Relaxed point defects in CuZn2GaTe4 (I-42m)

Each is one defect in a periodic cell, named by the atoms that it adds and removes. Nearby atoms may have rearranged, and its site needn't be the most stable one. Unless it was free, the lattice is the bulk crystal's, which may come from another functional.

One Te vacancy (Cu6Ga6Te23Zn12, charge +2), relaxed in r2SCAN+rVV10:
47
Lattice="3.0194 -9.0582 -6.0299 3.0194 9.0582 -6.0299 9.0582 -3.0194 6.0299" pbc="T T T"
Zn 6.033 -3.042 -9.117
Zn 9.373 -0.358 -8.689
Zn 5.685 3.316 -8.693
Te 4.459 -4.476 -7.535
Te 7.499 -1.582 -7.49
Te 4.454 1.452 -7.498
Ga 6.398 -5.693 -6.393
Cu 3.034 -2.966 -6.037
Cu 9.045 -3.033 -6.034
Ga 6.059 0.027 -5.983
Ga 12.077 -0.012 -5.989
Cu 9.064 3.019 -6.012
Ga 6.035 6.032 -5.995
Te 4.493 -1.513 -4.553
Te 10.511 -1.538 -4.557
Te 4.504 4.47 -4.56
Te 7.593 -4.493 -4.474
Te 13.574 -4.521 -4.528
Te 7.613 1.543 -4.547
Zn 12.012 -3.039 -3.05
Zn 2.986 0.023 -3.064
Zn 9.112 -6.097 -3.024
Zn 5.996 -2.968 -3.015
Zn 9.065 0.002 -3
Zn 6.089 3.026 -3.042
Te 10.591 -10.545 -1.495
Te 7.537 -7.495 -1.453
Te 10.579 -4.566 -1.485
Te 4.585 -4.547 -1.457
Te 1.53 -1.479 -1.486
Te 7.522 -1.486 -1.493
Te 4.598 1.441 -1.516
Te 10.614 1.484 -1.497
Te 7.519 4.571 -1.491
Cu 11.75 5.722 -0.315
Ga 9.038 -3.033 -0.006
Cu 6.093 0.008 -0.013
Cu 12.081 -0.005 -0.023
Ga 9.056 3.01 -0.034
Te 10.625 -7.497 1.447
Te 4.582 -1.457 1.441
Te 10.591 -1.48 1.441
Te 7.516 -4.556 1.489
Te 7.542 1.472 1.459
Zn 9.066 -6.019 3.01
Zn 6.05 -3.012 3.006
Zn 9.071 -0.03 2.964

One Te vacancy (Cu6Ga6Te23Zn12, charge -2), relaxed in r2SCAN+rVV10:
47
Lattice="3.0194 -9.0582 -6.0299 3.0194 9.0582 -6.0299 9.0582 -3.0194 6.0299" pbc="T T T"
Zn 6.065 -3.025 -8.986
Zn 6.584 2.459 -8.998
Te 7.621 -1.46 -7.551
Te 4.572 -4.518 -7.481
Te 4.528 1.549 -7.477
Cu 3.02 -3.11 -6.01
Cu 8.997 -3.048 -6.028
Ga 6.02 -0.064 -6.018
Cu 3.032 3.057 -6.027
Ga 5.585 -6.621 -5.732
Te 7.475 -4.616 -4.649
Te 10.543 -1.564 -4.554
Te 7.623 1.524 -4.595
Te 4.536 4.541 -4.559
Te 13.633 -4.482 -4.528
Te 4.51 -1.595 -4.533
Zn 9.016 -5.954 -3.05
Zn 6.076 2.99 -3.05
Zn 5.329 -8.309 -3.037
Zn 6.133 -3.091 -3.036
Zn 12.087 -3.001 -2.962
Zn 9.059 -0.011 -3.014
Zn 3.151 0.067 -3.035
Te 10.597 -10.511 -1.551
Te 7.533 -7.52 -1.52
Te 10.622 -4.59 -1.45
Te 4.569 -4.535 -1.472
Te 1.561 -1.462 -1.533
Te 7.52 -1.481 -1.457
Te 4.613 1.53 -1.505
Te 10.63 1.509 -1.518
Te 7.531 4.609 -1.529
Cu 11.812 5.793 -0.328
Ga 9.08 -9.012 0.029
Cu 6.11 -6.004 -0.015
Ga 3.097 -2.952 0.036
Ga 9.092 -3.01 -0.005
Cu 5.992 -0.007 0.013
Ga 9.068 3.061 -0.044
Te 7.517 1.528 1.437
Te 7.558 -4.527 1.516
Te 10.618 -1.457 1.486
Te 10.798 -7.735 1.572
Te 4.359 -1.244 1.57
Zn 5.969 -2.878 2.935
Zn 9.199 -6.096 2.951
Zn 9.124 0.141 2.994

One Zn vacancy (Cu6Ga6Te24Zn11, charge -2), relaxed in r2SCAN+rVV10:
47
Lattice="3.0194 -9.0582 -6.0299 3.0194 9.0582 -6.0299 9.0582 -3.0194 6.0299" pbc="T T T"
Zn 6.043 -3.029 -9.039
Te 4.631 1.609 -7.622
Te 4.508 -4.506 -7.488
Te 7.571 -1.527 -7.51
Ga 5.953 0.023 -6.075
Cu 3.083 2.957 -6.094
Cu 3.081 -9.004 -5.965
Ga 6.001 -6.127 -5.984
Cu 9.056 -3.009 -6.026
Te 7.563 -4.501 -4.563
Te 10.557 -1.535 -4.552
Te 7.576 1.528 -4.58
Te 4.505 4.508 -4.572
Te 13.617 -4.483 -4.532
Te 4.506 -1.57 -4.544
Te 4.411 -7.443 -4.438
Zn 5.963 -9.012 -3.096
Zn 9.035 -6.03 -3.016
Zn 3.024 -0.03 -3.019
Zn 9.059 0.002 -3.033
Zn 6.054 3.022 -3.047
Zn 5.988 -3.097 -2.939
Zn 12.113 -2.963 -2.927
Te 4.415 -4.649 -1.601
Te 10.595 -10.58 -1.453
Te 7.488 -7.518 -1.501
Te 10.604 -4.574 -1.47
Te 1.471 -1.469 -1.46
Te 7.522 -1.494 -1.49
Te 4.575 1.482 -1.502
Te 10.613 1.482 -1.494
Te 7.528 4.555 -1.479
Cu 5.981 -5.974 -0.067
Ga 3.094 -3.059 -0.065
Ga 9.079 -8.959 0.037
Ga 9.061 -3.029 0.001
Cu 6.042 -0.007 0
Ga 9.088 3.015 0.006
Cu 12.011 -6.098 0.068
Te 7.502 -4.56 1.472
Te 4.545 -1.475 1.485
Te 10.619 -1.482 1.464
Te 7.528 1.476 1.487
Te 10.661 -7.643 1.593
Zn 9.128 -6.06 2.941
Zn 6.054 -2.994 3.02
Zn 9.081 -0.014 3.032

One Ga vacancy (Cu6Ga5Te24Zn12, charge -3), relaxed in r2SCAN+rVV10:
47
Lattice="3.0194 -9.0582 -6.0299 3.0194 9.0582 -6.0299 9.0582 -3.0194 6.0299" pbc="T T T"
Cu 6.026 0 -12.011
Zn 6.195 -2.965 -8.998
Zn 8.991 -0.144 -8.981
Zn 5.898 2.962 -8.975
Te 4.522 -4.479 -7.524
Te 7.479 -1.448 -7.403
Te 4.592 1.436 -7.408
Cu 9.004 -2.984 -6.084
Cu 3.066 2.969 -6.089
Ga 6.03 -6.064 -6.03
Cu 3.065 -2.968 -5.987
Ga 12.043 0.012 -6.015
Cu 9.019 2.966 -5.957
Ga 6.052 5.991 -6.029
Te 4.599 -1.436 -4.66
Te 7.47 1.426 -4.666
Te 10.503 -1.531 -4.555
Te 4.502 -7.572 -4.506
Te 7.553 -4.494 -4.549
Te 13.604 -4.502 -4.494
Te 4.512 4.468 -4.55
Zn 5.889 -2.974 -3.078
Zn 3.084 -0.137 -3.073
Zn 8.991 0.121 -3.094
Zn 6.176 2.953 -3.092
Zn 9.04 -6.024 -3.013
Zn 12.122 -2.862 -2.961
Zn 12.086 3.005 -3.001
Zn 9.054 6.032 -3.014
Te 10.596 -10.589 -1.473
Te 7.496 -7.531 -1.502
Te 4.555 -4.598 -1.488
Te 10.611 -4.54 -1.5
Te 7.524 -1.495 -1.526
Te 4.554 1.49 -1.518
Te 10.6 1.462 -1.472
Te 7.513 4.563 -1.468
Te 1.475 -1.484 -1.449
Ga 9.058 -3.007 -0.015
Cu 6.055 0.005 -0.038
Ga 9.099 3.052 -0.015
Te 10.603 -7.504 1.458
Te 7.523 -4.566 1.481
Te 4.573 -1.481 1.46
Te 10.614 -1.497 1.489
Te 7.53 1.493 1.469
Zn 9.086 0.002 3.015

One Ga vacancy (Cu6Ga5Te24Zn12, charge -2, atomic moments summing to 0.7 μB), relaxed in r2SCAN+rVV10:
47
Lattice="3.0194 -9.0582 -6.0299 3.0194 9.0582 -6.0299 9.0582 -3.0194 6.0299" pbc="T T T"
Cu 6.031 -0.001 -12.023
Zn 6.159 -2.98 -8.997
Zn 9.007 -0.111 -9.003
Zn 5.938 2.976 -8.995
Te 4.514 -4.483 -7.519
Te 7.489 -1.447 -7.431
Te 4.584 1.456 -7.435
Cu 9.012 -2.983 -6.07
Cu 3.056 2.977 -6.065
Ga 6.043 -6.061 -6.04
Cu 3.062 -2.974 -5.979
Ga 12.05 0.01 -6.015
Cu 9.019 2.968 -5.967
Ga 6.052 6.001 -6.027
Te 4.6 -1.434 -4.677
Te 7.481 1.435 -4.667
Te 7.551 -4.486 -4.55
Te 4.504 -7.57 -4.523
Te 13.611 -4.499 -4.504
Te 10.504 -1.527 -4.546
Te 4.519 4.472 -4.542
Zn 5.886 -2.965 -3.078
Zn 3.091 -0.145 -3.073
Zn 8.98 0.112 -3.072
Zn 6.172 2.949 -3.079
Zn 9.04 -6.027 -3.014
Zn 12.108 -2.908 -2.958
Zn 12.089 3.014 -3.001
Te 10.597 -10.591 -1.472
Te 7.5 -7.526 -1.498
Te 4.56 -4.589 -1.487
Te 10.603 -4.552 -1.491
Te 1.48 -1.483 -1.454
Te 7.518 -1.5 -1.522
Te 4.558 1.481 -1.524
Te 10.602 1.464 -1.474
Te 7.512 4.568 -1.471
Ga 9.052 -3.01 -0.007
Cu 6.049 0 -0.039
Ga 9.082 3.039 0.015
Te 10.601 -7.504 1.464
Te 7.516 -4.57 1.48
Te 4.575 -1.48 1.463
Te 10.615 -1.504 1.493
Te 7.519 1.48 1.475
Zn 6.04 -3.02 3.015
Zn 9.083 0 3.021

One interstitial Te atom (Cu6Ga6Te25Zn12, charge -2), loosely relaxed in r2SCAN+rVV10:
49
Lattice="3.0194 -9.0582 -6.0299 3.0194 9.0582 -6.0299 9.0582 -3.0194 6.0299" pbc="T T T"
Zn 6.1 -2.567 -9.453
Zn 9.107 -0.216 -8.867
Te 4.523 1.587 -7.479
Te 7.498 -1.681 -7.412
Te 4.331 -4.982 -6.704
Ga 6.021 5.942 -6.079
Cu 9.185 -3.028 -6
Ga 6.044 0.025 -6.03
Cu 9.051 3.007 -6.016
Ga 6.368 -6.067 -5.769
Cu 3.032 -2.983 -5.802
Te 13.852 -3.842 -4.864
Te 4.459 4.522 -4.555
Te 10.573 -1.479 -4.523
Te 4.491 -1.419 -4.49
Te 7.552 1.575 -4.526
Te 4.794 -7.647 -4.363
Te 7.771 -4.416 -4.389
Te 12.906 -6.826 -3.295
Zn 3.094 -6.105 -3.064
Zn 6.02 -3.003 -3.077
Zn 12.193 -2.996 -3.065
Zn 2.849 0.091 -3.095
Zn 9.114 -6.188 -2.978
Zn 9.054 0.047 -2.997
Zn 6.05 3.105 -2.969
Zn 9.083 6.008 -2.987
Zn 11.955 3.004 -2.927
Te 10.637 -10.469 -1.651
Te 4.446 1.505 -1.626
Te 10.743 -4.669 -1.531
Te 4.599 -4.58 -1.532
Te 1.502 -1.492 -1.517
Te 7.519 -1.53 -1.531
Te 7.522 -7.576 -1.406
Te 10.51 1.501 -1.405
Te 7.609 4.529 -1.424
Cu 5.66 -0.289 -0.303
Cu 0.396 0.441 -0.259
Ga 9.093 -3.156 -0.15
Ga 9.145 -9.041 0.026
Cu 12.045 0.008 -0.002
Ga 9.117 3.056 0.353
Te 6.893 1.408 1.075
Te 10.457 -1.498 1.342
Te 7.527 -4.565 1.457
Te 4.491 -1.631 1.472
Te 10.536 -7.496 1.636
Zn 8.573 0.014 2.429

One interstitial Te atom (Cu6Ga6Te25Zn12, charge -1, atomic moments summing to 0.6 μB), loosely relaxed in r2SCAN+rVV10:
49
Lattice="3.0194 -9.0582 -6.0299 3.0194 9.0582 -6.0299 9.0582 -3.0194 6.0299" pbc="T T T"
Zn 6.203 -2.59 -9.441
Zn 9.115 -0.146 -8.901
Te 4.516 1.563 -7.492
Te 7.552 -1.643 -7.43
Te 4.201 -5.015 -6.633
Cu 9.179 -3.053 -6.016
Ga 6.052 0.018 -6.041
Cu 9.047 3.018 -6.02
Ga 6.333 -6.103 -5.819
Cu 2.954 -2.965 -5.75
Te 13.788 -3.975 -4.86
Te 4.518 4.535 -4.592
Te 10.556 -1.506 -4.527
Te 4.506 -1.438 -4.506
Te 7.566 1.563 -4.54
Te 4.693 -7.646 -4.398
Te 7.737 -4.44 -4.435
Te 13.041 -6.872 -3.138
Zn 6.036 -3.007 -3.082
Zn 12.168 -3.009 -3.058
Zn 2.879 0.077 -3.107
Zn 3.058 -6.079 -3.035
Zn 9.098 -6.131 -2.963
Zn 9.059 0.04 -3.004
Zn 6.069 3.099 -2.997
Zn 9.045 6.023 -3.011
Zn 11.93 3.051 -2.921
Te 10.593 -10.492 -1.641
Te 4.463 1.514 -1.638
Te 4.606 -4.572 -1.545
Te 10.72 -4.65 -1.512
Te 1.505 -1.477 -1.536
Te 7.523 -1.523 -1.537
Te 7.521 -7.544 -1.419
Te 10.533 1.492 -1.405
Te 7.608 4.516 -1.446
Cu 5.751 -0.2 -0.278
Cu 0.302 0.363 -0.249
Ga 3.037 -3.072 -0.08
Ga 9.08 -3.133 -0.134
Ga 9.103 -9.051 0.021
Cu 12.076 0.014 -0.003
Ga 9.111 3.004 0.299
Te 7.005 1.451 1.143
Te 10.492 -1.493 1.339
Te 7.509 -4.545 1.455
Te 4.508 -1.559 1.452
Te 10.476 -7.508 1.656
Zn 8.646 -0.023 2.483

One interstitial Ga atom (Cu6Ga7Te24Zn12, charge +3), relaxed in r2SCAN+rVV10:
49
Lattice="3.0194 -9.0582 -6.0299 3.0194 9.0582 -6.0299 9.0582 -3.0194 6.0299" pbc="T T T"
Zn 6.035 -3.004 -9.07
Zn 6.02 2.967 -8.988
Te 4.619 -4.529 -7.475
Te 7.525 -1.491 -7.549
Te 4.352 1.6 -7.485
Cu 9 -2.94 -6.073
Ga 5.983 0.059 -6.107
Cu 3.023 -9.009 -6.005
Ga 6.089 -6.102 -5.969
Cu 3.091 -3.097 -6.023
Ga 12.08 -0.002 -6.021
Cu 9.062 2.972 -6.04
Ga 6.035 6.029 -6.028
Te 7.628 -4.483 -4.566
Te 4.497 -1.518 -4.587
Te 10.529 -1.545 -4.589
Te 7.497 1.57 -4.598
Te 4.387 4.497 -4.625
Te 4.505 -7.585 -4.515
Te 13.636 -4.431 -4.533
Zn 5.855 -3.194 -3.181
Zn 9.03 0.029 -3.217
Zn 6.055 -9.107 -3.071
Zn 5.968 3.069 -3.093
Zn 12.059 -2.984 -3.039
Zn 8.867 -5.92 -2.821
Zn 3.302 -0.136 -2.769
Te 7.638 -1.625 -1.566
Te 10.491 1.662 -1.62
Te 7.411 4.654 -1.56
Te 10.557 -10.628 -1.456
Te 7.481 -7.587 -1.47
Te 10.709 -4.652 -1.502
Te 4.549 -4.59 -1.453
Te 1.483 -1.435 -1.443
Te 4.729 1.498 -1.397
Ga 9.102 -3.265 0.006
Cu 6.318 -0.037 0.025
Ga 9.109 -0.001 0.011
Cu 11.718 0.03 -0.011
Ga 9.009 3.288 -0.038
Te 4.618 -1.472 1.42
Te 10.665 -7.578 1.462
Te 7.475 -4.63 1.507
Te 10.552 -1.632 1.615
Te 7.634 1.591 1.581
Zn 9.307 -5.912 2.845
Zn 6.029 -2.993 2.992
Zn 9.083 -0.016 3.24

Te in place of one Cu atom (Cu5Ga6Te25Zn12, charge +1), loosely relaxed in r2SCAN+rVV10:
48
Lattice="3.0194 -9.0582 -6.0299 3.0194 9.0582 -6.0299 9.0582 -3.0194 6.0299" pbc="T T T"
Zn 5.953 -3.021 -9.067
Zn 9.122 -0.113 -8.949
Zn 5.904 3.053 -8.941
Te 4.488 -4.495 -7.476
Te 7.551 -1.582 -7.533
Te 4.453 1.479 -7.5
Ga 6.164 -5.916 -6.053
Ga 6.079 0 -6.058
Cu 3.014 -3.01 -6.007
Cu 9.077 -2.977 -6.043
Cu 9.023 3.005 -5.981
Ga 11.943 0.056 -5.911
Ga 6.068 5.876 -5.903
Te 4.553 -1.541 -4.597
Te 13.549 -4.535 -4.542
Te 7.657 -4.431 -4.511
Te 10.503 -1.559 -4.488
Te 7.569 1.517 -4.523
Te 4.439 4.429 -4.495
Te 4.741 -7.334 -4.32
Zn 3.124 0.047 -3.111
Zn 9.059 -6.056 -2.998
Zn 12.044 -3.109 -3
Zn 6.027 -3.023 -3.012
Zn 9.02 -0.022 -2.969
Zn 11.974 2.911 -3.034
Zn 6.036 2.983 -2.989
Zn 8.958 5.956 -3.045
Te 10.273 -10.292 -1.712
Te 1.792 -1.806 -1.718
Te 4.568 -4.605 -1.469
Te 7.482 -1.503 -1.454
Te 4.561 1.463 -1.454
Te 7.482 4.544 -1.465
Te 7.468 -7.491 -1.449
Te 10.561 -4.585 -1.437
Te 10.554 1.451 -1.43
Te 0.543 0.519 -0.557
Ga 9.021 -3.046 0.008
Cu 6.016 -0.033 0.01
Cu 12.058 -0.046 0.006
Ga 9.019 3.026 0.031
Te 7.463 1.489 1.443
Te 10.587 -7.535 1.468
Te 7.496 -4.574 1.513
Te 4.521 -1.508 1.456
Te 10.563 -1.509 1.486
Zn 9.099 0.103 2.934

Te in place of one Ga atom (Cu6Ga5Te25Zn12, charge +1), loosely relaxed in r2SCAN+rVV10:
48
Lattice="3.0194 -9.0582 -6.0299 3.0194 9.0582 -6.0299 9.0582 -3.0194 6.0299" pbc="T T T"
Zn 6.013 -3.079 -9.094
Te 7.792 -1.747 -7.688
Te 4.31 1.752 -7.682
Te 4.497 -4.509 -7.512
Te 6.031 -0.034 -6.055
Ga 12.054 -0.018 -6.051
Ga 6.033 -6.05 -6.033
Cu 9.106 -3.096 -6.019
Cu 15.071 -3.01 -5.996
Te 7.575 -4.518 -4.556
Te 10.495 -1.536 -4.58
Te 4.519 4.476 -4.571
Te 4.497 -7.581 -4.541
Te 13.615 -4.496 -4.527
Te 4.297 -1.751 -4.358
Te 7.744 1.704 -4.411
Zn 6.109 -9.037 -3.08
Zn 3.05 -5.979 -3.079
Zn 12.021 -3.029 -3.066
Zn 9.06 -6.046 -3.025
Zn 6.071 -3.094 -2.958
Zn 9.101 -0.029 -2.965
Zn 6.01 3.054 -2.964
Zn 2.948 0.011 -2.948
Te 10.601 -10.597 -1.472
Te 7.518 -7.516 -1.489
Te 10.59 -4.551 -1.496
Te 7.524 -1.489 -1.488
Te 4.554 1.473 -1.484
Te 10.593 1.509 -1.466
Te 7.568 4.541 -1.481
Te 4.547 -4.589 -1.446
Te 1.441 -1.483 -1.427
Cu 12.023 -6.078 -0.035
Cu 6.111 -5.997 0.003
Ga 3.027 -3.01 0.008
Ga 9.078 -3.009 -0.005
Cu 6.059 0.007 -0.026
Cu 12.022 0.039 0.033
Ga 9.064 3.013 0.03
Te 10.549 -7.52 1.456
Te 7.557 -4.53 1.498
Te 4.607 -1.487 1.451
Te 10.594 -1.477 1.496
Te 7.511 1.474 1.478
Zn 9.07 -6.029 3.029
Zn 6.059 -3.006 3.016
Zn 9.043 0.003 3.016

Cu in place of one Te atom (Cu7Ga6Te23Zn12, charge -3), relaxed in r2SCAN+rVV10:
48
Lattice="3.0194 -9.0582 -6.0299 3.0194 9.0582 -6.0299 9.0582 -3.0194 6.0299" pbc="T T T"
Zn 5.78 2.214 -9.598
Zn 8.485 -0.104 -9.51
Zn 5.976 -3.041 -9.071
Te 4.507 -4.484 -7.5
Te 7.533 -1.554 -7.516
Te 4.405 1.477 -7.447
Cu 9.179 -2.922 -6.06
Cu 2.989 -3.08 -5.959
Ga 6.002 -0.029 -5.998
Cu 3.013 3.09 -5.986
Ga 5.803 -6.334 -5.911
Cu 3.959 -8.11 -5.36
Te 7.634 -4.456 -4.764
Te 13.609 -4.458 -4.564
Te 10.623 -1.469 -4.557
Te 7.597 1.539 -4.554
Te 4.556 4.57 -4.587
Te 4.48 -1.574 -4.477
Cu 5.165 -6.802 -3.623
Zn 8.877 -6.013 -3.088
Zn 6.122 -3.167 -3.076
Zn 11.996 -3.109 -2.987
Zn 3.038 0.044 -2.954
Zn 9.083 -0.025 -3.015
Zn 6.052 3.071 -3.045
Te 7.156 -7.514 -1.812
Te 4.624 -4.906 -1.815
Te 10.52 -4.673 -1.462
Te 7.498 -1.514 -1.484
Te 4.636 1.523 -1.503
Te 7.6 4.577 -1.482
Te 10.584 1.538 -1.45
Te 10.921 -10.663 -1.202
Te 1.421 -1.115 -1.207
Ga 3.152 -3.046 -0.315
Ga 9.077 -8.862 -0.232
Cu 6.068 -6.019 -0.012
Ga 9.078 -3.021 -0.006
Cu 5.979 -0.059 0.024
Ga 9.023 3.002 0.12
Te 7.535 -4.541 1.5
Te 10.601 -1.459 1.48
Te 7.456 1.421 1.54
Te 4.528 -1.511 1.56
Te 10.62 -7.522 1.66
Zn 9.052 -0.008 3.098
Zn 9.142 -5.865 3.194
Zn 6.214 -2.911 3.166

Cu in place of one Te atom (Cu7Ga6Te23Zn12, charge -4, atomic moments summing to 0.6 μB), loosely relaxed in r2SCAN+rVV10:
48
Lattice="3.0194 -9.0582 -6.0299 3.0194 9.0582 -6.0299 9.0582 -3.0194 6.0299" pbc="T T T"
Zn 5.758 2.253 -9.671
Zn 8.486 -0.172 -9.627
Zn 5.98 -3.027 -9.052
Te 4.507 -4.476 -7.489
Te 7.552 -1.553 -7.51
Te 4.414 1.491 -7.446
Cu 9.179 -2.929 -6.051
Cu 2.987 -3.066 -5.958
Ga 6.01 -0.035 -6.013
Cu 3.014 3.089 -5.981
Ga 5.749 -6.363 -5.86
Cu 3.952 -8.139 -5.334
Te 7.639 -4.474 -4.757
Te 13.62 -4.438 -4.562
Te 10.631 -1.462 -4.552
Te 7.594 1.543 -4.557
Te 4.547 4.585 -4.576
Te 4.489 -1.566 -4.48
Cu 5.132 -6.885 -3.607
Zn 8.857 -6.029 -3.069
Zn 6.11 -3.197 -3.079
Zn 12.004 -3.094 -2.976
Zn 9.083 -0.021 -3.018
Zn 6.038 3.069 -3.041
Zn 3.033 0.037 -2.947
Te 4.598 -4.946 -1.852
Te 7.153 -7.555 -1.814
Te 10.516 -4.664 -1.465
Te 7.497 -1.521 -1.499
Te 4.622 1.53 -1.493
Te 7.602 4.574 -1.486
Te 10.585 1.546 -1.45
Te 10.895 -10.641 -1.205
Te 1.421 -1.115 -1.212
Ga 3.216 -3.034 -0.303
Ga 9.082 -8.801 -0.204
Cu 6.066 -6.03 -0.037
Ga 9.067 -3.025 -0.002
Cu 6.001 -0.045 0.012
Ga 9.031 3.018 0.123
Te 7.524 -4.554 1.483
Te 10.587 -1.459 1.486
Te 7.465 1.434 1.54
Te 4.61 -1.519 1.582
Te 10.609 -7.464 1.691
Zn 9.048 0 3.108
Zn 9.151 -5.834 3.193
Zn 6.238 -2.911 3.166

Cu in place of one Ga atom (Cu7Ga5Te24Zn12, charge -2), relaxed in r2SCAN+rVV10:
48
Lattice="3.0194 -9.0582 -6.0299 3.0194 9.0582 -6.0299 9.0582 -3.0194 6.0299" pbc="T T T"
Cu 6.029 -0.001 -12.025
Zn 6.132 -2.992 -9.016
Zn 9.016 -0.09 -9.011
Zn 5.953 2.981 -9.002
Te 4.509 -4.484 -7.517
Te 7.535 -1.504 -7.462
Te 4.537 1.489 -7.464
Cu 9.026 -3.013 -6.059
Cu 3.046 2.992 -6.061
Ga 6.031 -6.055 -6.032
Cu 3.029 -2.999 -6.009
Cu 6.039 -0.008 -6.03
Ga 12.046 0.003 -6.018
Cu 9.045 2.993 -5.988
Ga 6.05 6.005 -6.021
Te 4.536 -1.505 -4.6
Te 10.506 -1.541 -4.553
Te 7.537 1.486 -4.599
Te 4.499 -7.573 -4.519
Te 7.558 -4.496 -4.549
Te 13.611 -4.508 -4.512
Te 4.508 4.472 -4.549
Zn 9.024 0.073 -3.056
Zn 6.12 2.974 -3.06
Zn 9.042 -6.03 -3.015
Zn 5.949 -2.994 -3.047
Zn 12.107 -2.932 -2.987
Zn 3.057 -0.087 -3.048
Zn 12.085 3.014 -3.002
Zn 9.059 6.035 -3.014
Te 10.595 -10.591 -1.472
Te 7.499 -7.528 -1.496
Te 4.554 -4.59 -1.481
Te 10.606 -4.549 -1.497
Te 1.478 -1.483 -1.45
Te 7.528 -1.492 -1.51
Te 4.553 1.485 -1.506
Te 10.603 1.472 -1.469
Te 7.519 4.558 -1.473
Ga 9.07 -3.01 -0.009
Cu 6.052 0.002 -0.029
Ga 9.083 3.035 -0.007
Te 10.589 -7.515 1.468
Te 7.53 -4.556 1.48
Te 4.575 -1.481 1.465
Te 10.615 -1.489 1.49
Te 7.522 1.486 1.474
Zn 9.075 -0.001 3.016

Cu in place of one Ga atom (Cu7Ga5Te24Zn12, charge -1, atomic moments summing to 0.8 μB), relaxed in r2SCAN+rVV10:
48
Lattice="3.0194 -9.0582 -6.0299 3.0194 9.0582 -6.0299 9.0582 -3.0194 6.0299" pbc="T T T"
Cu 6.032 0 -12.037
Zn 6.104 -2.999 -9.022
Zn 9.032 -0.064 -9.03
Zn 5.983 2.997 -9.021
Te 4.505 -4.488 -7.519
Te 7.526 -1.485 -7.487
Te 4.557 1.484 -7.486
Cu 9.017 -2.999 -6.058
Cu 3.051 2.982 -6.056
Ga 6.035 -6.052 -6.036
Cu 3.022 -3.008 -6.013
Cu 6.038 -0.009 -6.005
Ga 12.054 0.002 -6.02
Cu 9.05 2.995 -5.998
Ga 6.05 6.014 -6.017
Te 7.555 -4.488 -4.552
Te 4.524 -1.514 -4.603
Te 10.506 -1.537 -4.551
Te 7.549 1.501 -4.595
Te 4.5 -7.574 -4.536
Te 13.617 -4.5 -4.525
Te 4.51 4.473 -4.547
Zn 9.042 -6.033 -3.018
Zn 5.953 -2.996 -3.037
Zn 12.1 -2.958 -2.989
Zn 3.058 -0.082 -3.033
Zn 9.02 0.061 -3.038
Zn 6.109 2.978 -3.042
Zn 12.086 3.018 -3.001
Te 10.597 -10.593 -1.475
Te 7.504 -7.525 -1.495
Te 4.557 -4.584 -1.477
Te 10.6 -4.556 -1.496
Te 1.48 -1.485 -1.454
Te 7.524 -1.496 -1.506
Te 4.558 1.481 -1.504
Te 10.607 1.468 -1.471
Te 7.515 4.564 -1.471
Ga 9.066 -3.016 -0.001
Cu 6.048 -0.004 -0.029
Ga 9.073 3.025 0.019
Te 10.587 -7.514 1.471
Te 7.524 -4.56 1.483
Te 4.577 -1.48 1.469
Te 10.618 -1.495 1.49
Te 7.514 1.472 1.479
Zn 6.041 -3.019 3.018
Zn 9.074 -0.005 3.02

Zn in place of one Te atom (Cu6Ga6Te23Zn13, charge -2), relaxed in r2SCAN+rVV10:
48
Lattice="3.0194 -9.0582 -6.0299 3.0194 9.0582 -6.0299 9.0582 -3.0194 6.0299" pbc="T T T"
Zn 6.042 -2.984 -9.061
Zn 8.479 0.67 -8.853
Zn 6.574 2.42 -8.879
Te 4.583 -4.49 -7.522
Te 7.582 -1.487 -7.514
Te 4.515 1.507 -7.451
Cu 9.099 -2.973 -6.05
Cu 3.038 -3.128 -5.987
Ga 6.006 -0.075 -5.969
Cu 3.022 3.058 -6.037
Ga 5.946 -6.264 -5.871
Zn 4.267 -7.765 -4.977
Te 7.625 -4.476 -4.604
Te 13.587 -4.5 -4.593
Te 7.615 1.518 -4.578
Te 4.522 4.556 -4.59
Te 4.487 -1.6 -4.49
Te 10.582 -1.527 -4.533
Zn 6.079 3.046 -3.082
Zn 9.045 -5.993 -3.021
Zn 6.099 -3.089 -3.003
Zn 12.098 -3.038 -2.981
Zn 3.063 0.047 -3.013
Zn 9.056 -0.013 -2.996
Te 10.569 -10.592 -1.584
Te 1.441 -1.462 -1.566
Te 4.629 1.534 -1.554
Te 10.61 1.509 -1.514
Te 7.541 4.607 -1.543
Te 7.58 -7.5 -1.429
Te 4.565 -4.552 -1.446
Te 10.636 -4.601 -1.431
Te 7.507 -1.484 -1.439
Cu 11.922 5.946 -0.157
Ga 9.164 -9.043 0.031
Cu 6.101 -5.995 0.029
Ga 9.076 -3.031 0.005
Ga 3.036 -2.911 -0.031
Cu 5.946 -0.023 0.014
Ga 9.017 3.018 -0.006
Te 7.537 -4.517 1.538
Te 10.604 -1.453 1.472
Te 4.261 -1.201 1.548
Te 7.469 1.463 1.471
Te 10.855 -7.776 1.596
Zn 9.197 -6.145 2.918
Zn 5.899 -2.834 2.887
Zn 9.092 0.08 3.026
